Relaxed structures: Ba2SiS4

In Ba2SiS4, a fraction x of the S atoms was replaced by Te. Every composition used one cell of 14 atoms with 8 of these sites, and the atoms and the lattice relaxed.

Ba2SiTeS3 (Cc), relaxed in PBEsol (VASP):
{"group": "Cc", "cell": {"a": 7.469, "b": 10.557, "c": 10.331, "beta": 90.74}, "sites": [["Ba", "4a", 0.0074, 0.0006, 0.5008], ["Ba", "4a", 0.4548, 0.1664, 0.7362], ["S", "4a", 0.135, 0.2851, 0.9251], ["S", "4a", 0.2331, 0.0876, 0.2629], ["S", "4a", 0.3413, 0.4044, 0.2506], ["Si", "4a", 0.453, 0.2196, 0.2654], ["Te", "4a", 0.122, 0.321, 0.5591]]}

Ba4Si2Te5S3 (P1), relaxed in PBEsol (VASP):
14
Lattice="10.6875 0.0415 0.0304 0.032 5.7161 3.9171 -0.0101 -5.691 3.8806" pbc="T T T"
Te 2.691 -0.889 1.737
Te 7.929 0.921 1.904
Si 2.655 -2.632 3.566
Ba 7.958 -2.021 3.578
Ba 2.753 1.962 3.66
Si 7.92 2.729 3.691
Te 0.631 -2.451 5.036
Te 4.719 -2.426 4.987
Te 10.048 2.478 5.036
S 6.216 2.729 4.957
S 8.043 -1.106 6.512
S 2.701 1.152 6.571
Ba 5.411 0.01 7.574
Ba 10.667 0.067 7.647

Ba4Si2Te7S (Pm), relaxed in PBEsol (VASP):
{"group": "Pm", "cell": {"a": 6.919, "b": 11.017, "c": 7.045, "beta": 110.08}, "sites": [["Ba", "1a", 0.2967, 0, 0.6422], ["Ba", "1b", 0.6341, 0.5, 0.2472], ["Ba", "2c", 0.9803, 0.2381, 0.9921], ["S", "1a", 0.7373, 0, 0.9487], ["Si", "1a", 0.6971, 0, 0.237], ["Si", "1b", 0.2388, 0.5, 0.6794], ["Te", "1a", 0.3113, 0, 0.1568], ["Te", "1b", 0.1569, 0.5, 0.2996], ["Te", "1b", 0.8973, 0.5, 0.7373], ["Te", "2c", 0.4242, 0.3086, 0.8464], ["Te", "2c", 0.8572, 0.1871, 0.4339]]}

Ba2SiTe4 (Ama2), relaxed in PBEsol (VASP):
{"group": "Ama2", "cell": {"a": 11.189, "b": 11.392, "c": 8.164}, "sites": [["Ba", "4a", 0, 0, 0.0075], ["Ba", "4b", 0.25, 0.1975, 0.4414], ["Si", "4b", 0.25, 0.2768, 0.9678], ["Te", "4b", 0.25, 0.0819, 0.8171], ["Te", "4b", 0.25, 0.4281, 0.7393], ["Te", "8c", 0.0605, 0.2924, 0.1367]]}
